Relaxed structures: amorphous SiO2/HfO2 with an oxide layer of 75% Zr and 25% Bi

Each slab has the added oxide between SiO2 below and HfO2 above. Learned potentials melted, quenched and relaxed it. DFT then relaxed only its middle, for up to 12 steps.

A slab (Bi2Hf24O111Si24Zr6), relaxed in r2SCAN:
167
Lattice="10.5 0 0 0 10.5 0 0 0 29" pbc="T T F"
O 4.05 3.231 5.05
O 6.595 4.036 5.122
O 1.349 4.02 5.302
O 7.47 6.649 5.313
O 6.12 1.372 5.459
O 3.249 5.728 5.533
O 5.039 7.69 5.468
Si 5.555 2.891 5.635
O 9.084 4.483 5.721
O 6.96 9.418 5.67
Si 2.902 4.169 5.782
Si 7.578 5.099 5.887
Si 6.583 7.89 5.949
O 8.576 0.774 6.141
Si 0.034 3.964 6.287
Si 3.808 7.034 6.297
Si 7.029 0.372 6.396
O 2.605 8.134 6.407
O 0.534 10.145 6.639
O 0.008 2.388 6.675
Si 9.966 0.881 6.951
O 5.448 2.96 7.241
Si 1.488 8.949 7.292
O 2.979 3.756 7.374
O 6.995 5.216 7.422
O 0.316 5.029 7.478
O 6.71 7.757 7.574
O 4.504 6.445 7.671
O 0.514 7.755 7.848
O 6.599 0.377 8.02
Si 6.077 6.374 8.14
Si 4.164 3.02 8.198
O 2.411 9.719 8.378
O 9.461 0.794 8.481
Si 0.559 6.25 8.489
O 3.743 1.508 8.606
Si 7.869 0.749 9.107
Si 3.417 0.064 9.323
O 4.476 3.906 9.531
O 1.743 6.207 9.646
O 9.873 6.307 9.645
O 6.099 6.045 9.711
O 4.743 9.683 9.739
O 7.746 2.213 9.816
O 7.412 10.188 10.249
Si 5.328 4.869 10.514
O 2.523 0.292 10.645
Si 0.558 6.582 10.759
Si 5.885 10.058 10.886
O 0.611 8.119 11.226
Si 7.699 2.939 11.265
O 6.368 3.899 11.31
O 5.298 0.992 11.369
O 8.986 3.913 11.418
O 4.413 5.575 11.643
O 0.424 5.58 12.008
O 6.082 9.039 12.13
Si 2.193 0.284 12.199
O 0.601 10.45 12.431
O 7.612 1.951 12.553
Si 9.561 4.899 12.566
Si 0.039 8.892 12.551
O 8.972 8.726 12.725
O 2.63 1.734 12.785
Bi 4.751 2.25 12.902
O 3.02 9.668 13.078
O 8.498 5.952 13.197
Si 4.464 6.076 13.189
O 3.257 7.108 13.508
Zr 7.193 8.243 13.596
O 5.886 6.587 13.715
O 0.888 8.23 13.782
O 9.921 4.07 13.92
O 4.126 4.7 14.026
Si 2.475 8.425 14.013
O 5.486 0.921 14.469
Zr 7.658 1.352 14.51
Bi 0.952 2.619 14.561
O 7.913 9.807 14.923
O 7.4 3.416 14.966
O 9.623 1.492 15.162
Zr 8.398 5.218 15.17
O 5.489 8.681 15.249
O 7.829 7.263 15.454
O 2.752 8.9 15.549
O 2.783 1.154 15.621
O 2.093 4.488 15.626
Si 3.705 4.664 15.603
Hf 4.37 10.273 15.751
O 4.436 3.346 16.24
O 4.037 6.053 16.336
O 9.979 5.289 16.367
O 0.109 8.728 16.445
O 6.73 5.288 16.504
Hf 5.765 7.086 16.5
O 7.322 1.511 16.582
Hf 8.656 8.791 16.579
O 0.744 2.697 16.803
Zr 6.404 3.307 16.946
Hf 9.339 1.802 17.173
Zr 2.677 1.875 17.441
Hf 1.069 4.917 17.431
O 4.554 0.668 17.587
O 6.838 8.472 17.611
Zr 1.648 8.774 17.633
O 8.405 3.473 17.838
O 3.779 8.524 17.932
O 8.999 10.432 17.86
O 2.1 0.16 18.315
O 2.7 3.787 18.255
O 1.434 6.798 18.301
O 8.921 7.32 18.288
O 5.559 6.454 18.719
O 5.731 3.466 18.842
O 10.294 1.916 19.067
O 0.114 4.859 19.265
Hf 7.114 7.606 19.383
O 0.316 8.909 19.436
Hf 4.097 10.316 19.47
Hf 3.984 7.302 19.609
Hf 9.033 3.617 19.724
Hf 4.07 3.716 19.734
Hf 10.197 6.913 19.668
Hf 9.647 0.074 19.768
O 5.473 8.816 19.946
O 3.46 1.805 19.994
O 3.229 5.51 20.247
O 8.274 5.62 20.197
O 8.2 1.845 20.297
O 2.875 8.927 20.259
O 8.264 9.043 20.264
O 9.537 0.192 21.848
O 9.535 3.688 21.85
O 4.283 7.185 21.849
O 9.533 7.187 21.843
O 4.288 0.191 21.854
O 4.286 3.687 21.855
O 1.758 0.19 22.048
O 7.005 0.186 22.045
O 1.756 3.688 22.049
O 7.005 3.685 22.047
O 1.752 7.188 22.038
O 7.003 7.187 22.037
Hf 2.872 1.94 22.339
Hf 8.121 1.937 22.332
Hf 2.869 5.439 22.333
Hf 8.119 5.437 22.326
Hf 2.869 8.937 22.33
Hf 8.119 8.937 22.325
Hf 0.283 0.187 23.436
Hf 5.534 0.184 23.439
Hf 0.281 3.688 23.438
Hf 5.533 3.686 23.44
Hf 0.28 7.187 23.43
Hf 5.532 7.185 23.433
O 4.235 1.94 23.819
O 9.484 1.94 23.81
O 4.234 5.44 23.81
O 9.482 5.443 23.806
O 4.235 8.936 23.805
O 9.484 8.938 23.8
O 1.426 1.938 23.862
O 6.678 1.934 23.859
O 1.425 5.44 23.856
O 6.677 5.438 23.854
O 1.427 8.934 23.855
O 6.679 8.933 23.855

A slab (Bi2Hf24O111Si24Zr6), relaxed in r2SCAN:
167
Lattice="10.5 0 0 0 10.5 0 0 0 29" pbc="T T F"
O 5.556 5.339 5.115
O 2.915 6.08 5.142
O 4.749 7.971 5.235
O 3.831 10.454 5.154
O 6.627 9.704 5.258
O 1.243 9.675 5.389
Si 4.431 6.442 5.62
O 7.293 3.114 5.667
O 9.223 9.119 5.657
Si 5.069 9.499 5.694
O 1.045 4.351 5.776
O 0.517 7.113 5.774
Si 2.395 0.167 5.952
O 1.891 1.73 6.007
Si 1.555 5.878 6.031
O 9.864 2.401 6.078
Si 6.113 4.17 6.113
Si 0.204 8.68 6.165
Si 7.862 9.688 6.335
Si 0.844 2.901 6.512
Si 8.362 2.306 6.644
O 4.822 3.277 6.585
O 8.015 0.734 6.823
O 4.457 6.346 7.234
O 5.171 9.845 7.293
O 2.683 10.059 7.439
O 6.718 4.893 7.452
O 7.599 8.615 7.55
O 1.917 5.953 7.612
O 0.293 8.938 7.772
O 8.348 3.036 8.115
O 0.941 3.118 8.125
Si 4.509 2.993 8.165
Si 3.371 5.82 8.297
Si 4.021 10.445 8.275
O 3.85 1.557 8.364
Si 7.117 3.914 8.696
O 3.652 4.265 8.714
O 10.354 0.829 8.775
O 5.881 2.943 9.032
Si 0.007 9.749 9.137
Si 7.697 8.683 9.161
Si 0.538 2.173 9.43
O 3.386 6.828 9.548
O 7.302 7.238 9.749
O 9.138 9.108 9.699
O 6.678 9.77 9.769
O 4.147 10.014 9.807
O 7.584 4.692 10.014
O 1.806 1.609 10.331
O 1.055 9.643 10.365
O 10.023 2.841 10.511
Si 6.918 6.001 10.67
O 5.319 5.727 10.828
Si 5.419 9.686 10.758
Si 4.177 6.89 10.936
O 5.092 8.193 11.277
Si 1.605 0.331 11.36
O 3.111 7.033 12.122
O 5.769 10.443 12.13
O 7.484 6.136 12.194
O 2.847 10.174 12.179
Zr 9.251 2.475 12.319
O 8.152 0.91 12.419
O 0.531 0.862 12.503
O 0.134 7.29 12.535
O 1.9 4.852 12.724
O 7.724 3.715 12.995
O 7.876 8.88 13.027
Si 7.137 10.34 13.066
Si 1.101 6.156 13.196
Si 6.939 5.047 13.395
Zr 3.309 8.617 13.364
O 5.334 5.121 13.709
Zr 8.915 7.349 13.674
O 3.172 2.365 13.881
O 10.342 2.916 13.951
O 10.305 5.525 14.088
Zr 3.239 4.168 14.164
O 2.085 6.885 14.343
O 5.006 8.259 14.42
O 6.683 0.134 14.576
Bi 1.25 1.138 14.599
O 7.462 5.993 14.63
O 1.93 9.427 14.648
Si 0.049 4.163 14.99
O 1.589 4.123 15.462
O 9.607 7.874 15.484
Hf 5.438 6.469 15.592
O 9.864 0.667 15.721
O 4.283 4.734 16.006
Hf 5.788 9.645 16.006
O 9.438 4.165 16.103
Bi 1.374 7.948 16.076
O 4.226 0.372 16.303
O 6.788 7.788 16.365
O 3.816 7.528 16.468
O 7.341 10.08 17.345
Hf 9.07 0.78 17.439
Hf 8.651 7.643 17.375
O 7.993 2.538 17.784
O 7.988 5.792 17.808
O 10.457 6.304 17.801
O 0.007 2.318 17.928
O 5.379 2.48 17.934
O 5.445 6.024 17.854
Zr 4.246 4.212 17.986
O 9.971 9.363 17.955
Zr 9.259 4.138 18.069
Hf 4.042 0.907 18.179
O 4.964 9.393 18.197
O 2.891 2.75 18.43
Hf 4.027 7.51 18.444
O 2.947 5.651 18.759
O 2.22 0.375 18.927
O 2.17 8.058 18.917
O 7.708 7.896 19.204
Hf 1.216 2.257 19.427
Hf 1.101 6.173 19.406
Hf 6.63 9.615 19.441
Hf 6.77 2.465 19.457
Hf 6.765 5.942 19.474
Hf 0.792 9.47 19.483
O 7.789 0.709 19.621
O 0.293 4.242 19.737
O 7.907 4.202 19.748
O 5.212 0.785 19.93
O 5.325 4.302 19.858
O 10.465 0.742 20.035
O 5.297 7.587 20.02
O 10.442 7.705 20.079
O 1.201 2.479 21.611
O 6.451 2.479 21.609
O 1.202 5.979 21.613
O 6.452 5.98 21.611
O 1.205 9.473 21.616
O 6.452 9.476 21.611
O 3.924 2.487 21.805
O 9.173 2.478 21.803
O 3.923 5.989 21.807
O 9.175 5.982 21.807
O 3.924 9.484 21.806
O 9.176 9.478 21.806
Hf 5.039 0.735 22.092
Hf 10.29 0.729 22.093
Hf 5.039 4.237 22.093
Hf 10.289 4.23 22.093
Hf 5.042 7.736 22.095
Hf 10.293 7.73 22.098
Hf 2.454 2.485 23.195
Hf 7.702 2.478 23.193
Hf 2.454 5.985 23.199
Hf 7.704 5.979 23.196
Hf 2.456 9.483 23.2
Hf 7.705 9.478 23.196
O 1.158 0.735 23.568
O 3.6 0.736 23.617
O 6.406 0.733 23.567
O 8.849 0.729 23.618
O 1.158 4.235 23.569
O 3.6 4.237 23.619
O 6.408 4.233 23.567
O 8.849 4.227 23.616
O 1.162 7.73 23.574
O 3.606 7.737 23.626
O 6.412 7.731 23.569
O 8.854 7.731 23.624

A slab (Bi2Hf24O111Si24Zr6), relaxed in r2SCAN:
167
Lattice="10.5 0 0 0 10.5 0 0 0 29" pbc="T T F"
O 7.792 6.409 5.223
O 9.318 0.576 5.336
O 5.131 6.697 5.331
O 4.4 3.028 5.413
O 6.5 4.325 5.376
O 0.735 9.336 5.36
O 9.634 3.344 5.507
O 1.735 3.892 5.598
O 2.828 7.731 5.62
O 7.236 1.981 5.661
O 10.344 5.91 5.714
Si 6.416 5.857 5.797
Si 8.843 1.992 5.996
Si 5.953 2.95 5.978
O 9.013 8.357 5.976
Si 0.259 4.372 6.117
Si 9.833 9.723 6.073
Si 9.035 6.769 6.178
Si 2.049 9.017 6.218
Si 3.193 3.701 6.326
O 2.794 10.474 6.325
Si 3.943 6.858 6.433
O 3.531 5.275 6.807
O 3.059 2.506 7.448
O 6.294 5.914 7.427
O 9.304 1.963 7.565
O 5.747 2.725 7.567
Si 2.815 0.906 7.678
O 0.318 4.396 7.744
O 4.352 7.884 7.67
O 1.593 8.544 7.7
O 9.842 10.011 7.673
O 8.743 6.346 7.751
Si 10.226 0.905 8.399
O 1.346 0.961 8.369
Si 7.461 5.685 8.529
O 3.918 0.04 8.563
O 7.516 4.09 8.846
Si 4.348 8.987 8.915
Si 6.279 3.053 9.048
O 1.714 6.254 9.058
Si 0.483 5.184 9.205
Si 1.75 7.883 9.159
O 5.776 9.03 9.683
O 9.701 0.99 9.889
O 9.765 6.083 9.865
O 6.836 6.311 9.868
O 3.147 8.364 9.853
O 5.062 3.57 10.031
O 0.494 8.394 10.014
O 6.568 1.78 10.055
O 8.36 8.504 10.303
O 0.833 4.126 10.406
Si 9.707 7.599 10.579
Si 6.888 8.964 10.885
Si 5.344 2.288 11.088
Si 10.052 1.018 11.438
O 4.086 1.329 11.371
Si 6.498 6.173 11.428
O 1.021 1.793 11.671
Si 1.07 3.423 11.849
O 6.482 7.728 11.927
O 6.778 10.17 11.946
O 5.155 5.503 11.976
O 9.903 7.247 12.126
O 10.149 10.083 12.086
O 8.94 1.939 12.179
O 7.644 5.411 12.281
O 2.555 3.688 12.466
O 5.687 2.81 12.598
Bi 3.202 5.888 12.79
O 0.014 3.735 13.062
Zr 3.31 1.647 13.213
Si 9.33 2.675 13.582
Zr 8.665 6.792 13.613
Zr 6.326 4.333 13.8
O 2.208 0.078 13.901
O 8.33 8.739 13.901
Zr 6.575 9.763 13.938
O 4.734 0.394 14.147
Bi 10.482 9.789 14.134
O 8.165 3.537 14.223
O 2.486 7.58 14.302
O 4.338 5.238 14.365
O 9.79 1.437 14.608
O 7.019 6.153 14.736
O 5.178 8.361 14.683
O 10.079 6.648 14.922
O 3.609 2.574 14.955
Zr 3.418 9.357 15.022
O 7.107 0.816 15.076
O 5.83 3.636 15.611
Hf 1.247 6.91 15.818
Hf 5.397 1.686 15.983
O 1.976 5.144 15.955
Hf 3.772 4.345 16.161
Zr 6.093 7.099 16.211
O 9.581 9.659 16.315
O 1.954 8.844 16.412
O 7.107 8.773 16.465
Hf 8.691 0.957 16.58
O 4.454 10.395 16.69
O 4.598 6.011 17.109
O 6.922 1.778 17.436
O 10.155 1.876 17.476
O 4.138 2.76 17.457
O 7.46 6.66 17.736
O 0.228 7.26 17.691
Hf 8.677 8.508 17.735
O 3.929 8.288 18.152
Si 4.339 9.884 18.274
Hf 1.73 8.904 18.438
O 8.263 10.309 18.387
O 2.916 10.479 18.784
O 2.74 4.895 18.853
O 0.241 9.952 19.011
O 5.639 10.177 19.117
Hf 3.985 6.465 19.217
Hf 0.209 1.409 19.312
Hf 3.765 3.23 19.339
Hf 7.029 1.103 19.393
O 5.331 4.819 19.412
O 9.005 4.926 19.398
Hf 7.105 5.765 19.512
Hf 10.462 6.161 19.455
O 1.98 7.392 19.8
O 9.06 7.534 19.769
O 8.909 2.027 19.924
O 5.509 2.314 19.934
O 1.929 2.418 19.851
O 5.717 7.297 19.901
O 0.256 0.99 21.53
O 3.753 0.991 21.53
O 7.254 0.992 21.531
O 0.256 6.242 21.522
O 3.757 6.243 21.522
O 7.258 6.242 21.523
O 0.256 3.517 21.72
O 3.753 3.517 21.717
O 7.255 3.518 21.719
O 0.256 8.769 21.719
O 3.761 8.77 21.718
O 7.259 8.771 21.716
Hf 2.004 2.4 22.012
Hf 5.504 2.403 22.009
Hf 9.004 2.402 22.011
Hf 2.008 7.654 22.002
Hf 5.509 7.654 22.003
Hf 9.006 7.653 22.005
Hf 0.257 4.989 23.107
Hf 3.755 4.99 23.105
Hf 7.256 4.99 23.107
Hf 0.257 10.237 23.113
Hf 3.759 10.237 23.112
Hf 7.258 10.238 23.113
O 2.004 1.03 23.488
O 5.501 1.034 23.485
O 9.008 1.032 23.485
O 2.006 3.84 23.537
O 5.504 3.844 23.531
O 9.005 3.842 23.534
O 2.005 6.282 23.475
O 5.506 6.285 23.477
O 9.009 6.283 23.479
O 2.009 9.088 23.532
O 5.511 9.091 23.534
O 9.004 9.089 23.537

A slab (Bi2Hf24O111Si24Zr6), relaxed in r2SCAN:
167
Lattice="10.5 0 0 0 10.5 0 0 0 29" pbc="T T F"
O 3.676 7.601 5.08
O 3.082 10.198 5.214
O 5.307 5.463 5.295
O 2.122 2.226 5.377
O 2.661 4.949 5.37
O 0.123 4.007 5.572
O 5.762 9.239 5.587
Si 3.829 6.07 5.677
O 0.396 0.261 5.805
O 7.866 4.524 5.829
O 7.292 7.121 5.82
Si 4.127 9.036 5.759
O 8.884 2.026 5.93
Si 1.704 3.715 5.933
O 8.358 9.813 5.884
Si 1.979 0.696 5.952
Si 6.698 5.622 6.176
Si 9.169 3.607 6.254
Si 7.172 8.71 6.253
Si 9.377 0.523 6.382
O 3.804 6.419 7.26
O 4.008 9.13 7.376
O 2.336 0.606 7.547
O 1.901 3.538 7.536
O 6.119 5.39 7.728
O 9.402 3.874 7.839
O 7.287 8.563 7.887
O 9.405 0.626 8.009
O 8.967 6.445 8.123
Si 3.455 10.267 8.371
Si 4.685 5.792 8.451
Si 9.754 5.168 8.744
O 0.86 5.498 8.796
Si 8.414 7.812 8.797
O 4.608 0.813 8.894
Si 2.052 4.385 8.881
O 3.676 4.631 8.958
O 9.62 8.821 9.117
Si 9.583 10.415 9.453
O 2.787 9.453 9.588
O 4.863 6.725 9.728
O 7.644 7.398 10.195
O 1.815 3.68 10.309
O 9.433 4.875 10.28
O 0.373 0.313 10.361
O 8.334 0.309 10.384
Si 4.859 1.165 10.5
O 6.307 1.69 10.877
O 3.889 2.348 11.007
Si 3.235 9.34 11.123
Si 4.333 6.545 11.25
O 4.604 10.225 11.291
Si 2.975 3.605 11.444
Si 7.759 1.343 11.493
O 8.564 2.756 11.546
Si 8.717 4.358 11.629
O 3.766 5.071 11.634
O 7.264 5.114 11.574
Si 7.219 6.75 11.621
O 3.326 7.777 11.556
Si 0.586 10.228 11.885
O 5.647 6.959 12.106
O 10.302 8.853 12.067
O 2.192 10.047 12.1
O 2.234 3.291 12.824
O 8.028 7.363 12.84
O 7.753 0.647 12.945
O 9.457 4.917 12.965
O 0.21 0.786 13.064
Zr 9.807 7.722 13.668
O 1.285 7.11 13.779
Zr 1.148 2.303 14.116
O 4.88 2.739 14.149
Bi 4.872 8.78 14.172
O 9.519 2.594 14.305
Hf 8.923 0.662 14.565
Bi 5.223 4.728 14.634
O 9.591 9.262 14.849
O 5.134 0.18 14.879
Zr 9.11 4.473 14.968
Si 2.156 7.46 15.045
O 2.791 1.385 15.114
O 7.194 4.405 15.131
O 2.473 9.077 15.129
Si 4.434 1.592 15.178
O 3.683 6.872 15.29
O 0.892 3.878 15.414
O 6.37 8.148 15.418
O 9.603 6.487 15.512
O 0.356 1.225 16.008
O 7.763 1.026 16.072
O 1.522 6.845 16.425
O 4.316 4.561 16.635
Zr 1.927 10.399 16.599
O 4.841 1.971 16.717
Hf 0.56 3.002 17.107
O 9.206 3.718 17.116
Hf 3.29 6.159 17.35
Zr 10.062 7.244 17.35
Hf 6.735 8.132 17.296
O 7.834 6.357 17.422
O 0.728 9.044 17.567
Hf 6.757 1.384 17.703
O 6.023 9.95 17.814
O 2.103 1.755 17.87
O 1.917 4.42 17.889
O 5.013 7.249 17.95
O 8.639 8.721 17.949
O 3.21 9.621 17.967
O 6.492 3.457 18.296
Hf 4.399 3.236 18.385
Hf 8.069 4.833 18.555
O 10.01 5.722 18.825
O 1.906 6.907 18.913
O 8.056 0.979 19.134
O 5.136 1.452 19.192
O 4.018 5.235 19.153
O 0.263 0.262 19.515
Hf 1.744 8.959 19.453
Hf 4.767 9.982 19.474
Hf 8.986 9.84 19.602
Zr 1.332 5.079 19.669
Hf 1.693 1.647 19.827
O 0.259 3.239 19.906
O 6.909 5.64 19.939
Hf 5.264 6.626 19.927
O 6.451 8.461 20.034
O 2.97 0.201 20.122
O 3.131 3.102 20.126
O 3.621 8.226 20.217
O 10.374 8.344 20.183
O 1.594 4.516 21.791
O 5.096 4.519 21.793
O 8.585 4.517 21.795
O 1.592 9.764 21.787
O 5.092 9.767 21.781
O 8.583 9.766 21.784
O 1.596 1.987 21.98
O 5.093 1.99 21.985
O 8.591 1.991 21.983
O 1.595 7.237 21.983
O 5.098 7.237 21.986
O 8.594 7.237 21.983
Hf 3.345 3.103 22.274
Hf 6.842 3.107 22.277
Hf 10.345 3.104 22.272
Hf 3.347 8.351 22.267
Hf 6.844 8.353 22.267
Hf 10.344 8.352 22.268
Hf 1.594 0.514 23.37
Hf 5.093 0.513 23.37
Hf 8.59 0.516 23.369
Hf 1.595 5.767 23.375
Hf 5.096 5.766 23.38
Hf 8.593 5.767 23.379
O 3.345 4.469 23.749
O 10.345 4.47 23.747
O 3.346 9.717 23.74
O 6.839 9.72 23.741
O 10.337 9.719 23.74
O 3.341 1.659 23.799
O 6.842 1.662 23.799
O 10.345 1.66 23.792
O 6.841 4.47 23.757
O 3.345 6.911 23.797
O 6.847 6.915 23.802
O 10.345 6.913 23.797

A slab (Bi2Hf24O111Si24Zr6), relaxed in r2SCAN:
167
Lattice="10.5 0 0 0 10.5 0 0 0 29" pbc="T T F"
O 2.317 4.683 5.016
O 4.77 3.497 5.209
O 10.159 4.002 5.178
O 4.715 6.122 5.287
O 7.372 3.883 5.568
Si 3.841 4.795 5.608
O 1.594 2.268 5.79
Si 1.159 3.825 5.805
O 6.919 7.622 5.82
O 6.469 1.469 6.042
Si 6.066 3.047 6.093
Si 8.874 3.632 6.13
O 2.811 0.039 6.162
O 8.157 9.908 6.163
Si 5.41 7.195 6.297
O 8.982 2.022 6.423
O 4.389 8.449 6.365
O 9.612 7.793 6.577
Si 7.846 0.887 6.719
Si 8.081 8.376 6.704
Si 2.26 1.358 6.939
Si 3.17 9.232 7.056
O 3.602 4.779 7.208
O 1.856 8.238 7.222
O 1.033 4.197 7.391
O 8.996 4.578 7.453
O 5.712 3.369 7.664
Si 0.318 7.854 7.698
O 3.384 2.216 7.751
O 5.585 6.609 7.812
O 1.217 0.791 8.041
Si 4.162 3.597 8.15
O 7.768 0.681 8.305
Si 10.361 4.846 8.305
O 7.567 8.204 8.264
O 3.718 9.927 8.432
O 0.245 6.421 8.471
O 10.392 9.069 8.674
Si 6.36 7.408 9.002
Si 0.51 10.486 9.204
O 10.024 3.909 9.577
O 9.943 1.091 9.732
O 3.949 3.925 9.7
O 5.423 8.511 9.682
O 5.681 0.72 9.76
Si 7.295 0.765 9.84
Si 4.641 9.945 9.788
O 6.799 6.441 10.214
Si 9.556 2.545 10.325
O 1.531 10.192 10.417
O 7.903 2.217 10.512
O 7.732 10.009 10.786
O 3.987 9.9 11.231
O 2.522 2.302 11.294
Si 3.625 3.555 11.266
O 10.087 9.118 11.52
O 10.371 2.78 11.681
Si 7.07 6.391 11.831
Si 8.54 9.172 11.927
Si 1.018 9.759 11.895
O 5.039 3.148 11.951
O 2.835 4.782 11.982
O 7.622 4.904 12.146
Bi 3.716 7.947 12.13
O 8.168 7.586 12.153
Si 1.253 2.213 12.284
Zr 6.905 3.156 12.735
O 0.764 0.676 12.771
O 5.825 6.754 12.791
O 1.846 8.735 12.761
O 8.491 2.084 13.426
O 8.467 9.849 13.365
O 1.523 3.078 13.616
Hf 1.989 5.2 13.809
O 4.531 8.88 13.91
O 0.235 6.144 14.029
O 3.463 6.441 14.046
O 3.396 0.978 14.051
Hf 9.432 0.77 14.433
O 6.413 3.392 14.596
Si 4.307 10.306 14.718
Hf 9.181 7.088 14.81
O 7.532 5.981 14.892
Zr 5.346 6.975 14.886
O 5.795 0.302 15.096
Zr 2.404 2.156 15.34
O 2.561 4.298 15.566
O 0.493 1.484 15.687
O 9.086 9.029 15.67
O 6.375 8.212 16.024
O 8.441 1.103 16.135
Hf 7.122 4.316 16.107
O 3.425 9.944 16.068
O 1.204 8.491 16.344
O 5.409 5.463 16.355
Zr 7.071 9.992 16.409
O 3.716 7.372 16.47
O 3.899 2.126 16.582
O 9.505 6.613 16.638
O 9.016 3.845 16.788
Si 2.748 8.65 16.782
Zr 3.481 5.332 17.189
Zr 9.808 1.918 17.541
Hf 10.049 8.674 17.506
O 1.704 5.943 17.738
O 6.399 3.408 17.876
O 5.973 0.349 17.965
O 0.748 3.329 18.05
Hf 10.222 5.253 18.027
O 0.291 0.07 18.123
O 8.208 9.458 18.247
Hf 4.812 2.073 18.283
O 2.665 8.931 18.412
O 3.646 3.87 18.636
O 10.398 7.203 18.828
O 8.467 1.74 19.085
O 3.862 6.554 19.104
Bi 5.939 6.965 19.11
O 3.197 1.434 19.342
O 8.835 4.788 19.341
Hf 1.753 0.008 19.585
Hf 7.162 0.049 19.609
Hf 1.883 7.06 19.58
Hf 1.997 3.302 19.682
Hf 7.4 3.554 19.703
O 6.049 1.802 20.129
O 1.105 5.153 20.093
O 6.042 8.867 20.138
O 0.792 1.73 20.188
O 6.107 5.114 20.163
O 1.018 8.788 20.273
O 2.064 3.485 21.8
O 7.315 3.482 21.803
O 2.06 6.992 21.798
O 7.312 6.981 21.802
O 2.066 10.483 21.796
O 7.317 10.476 21.804
O 4.791 3.483 21.997
O 10.039 3.485 21.992
O 4.787 6.983 21.994
O 10.035 6.986 21.991
O 4.792 10.483 21.996
O 10.04 10.484 21.991
Hf 0.656 1.734 22.281
Hf 5.907 1.732 22.289
Hf 0.653 5.237 22.282
Hf 5.903 5.235 22.288
Hf 0.655 8.735 22.28
Hf 5.905 8.733 22.287
Hf 3.319 3.482 23.384
Hf 8.571 3.482 23.384
Hf 3.316 6.984 23.382
Hf 8.569 6.983 23.384
Hf 3.319 10.482 23.381
Hf 8.574 10.48 23.383
O 2.028 1.736 23.753
O 4.468 1.732 23.81
O 7.28 1.735 23.759
O 9.72 1.732 23.804
O 2.024 5.239 23.753
O 4.465 5.234 23.81
O 7.278 5.235 23.758
O 9.718 5.234 23.807
O 2.027 8.739 23.753
O 4.467 8.731 23.809
O 7.278 8.732 23.76
O 9.72 8.733 23.807
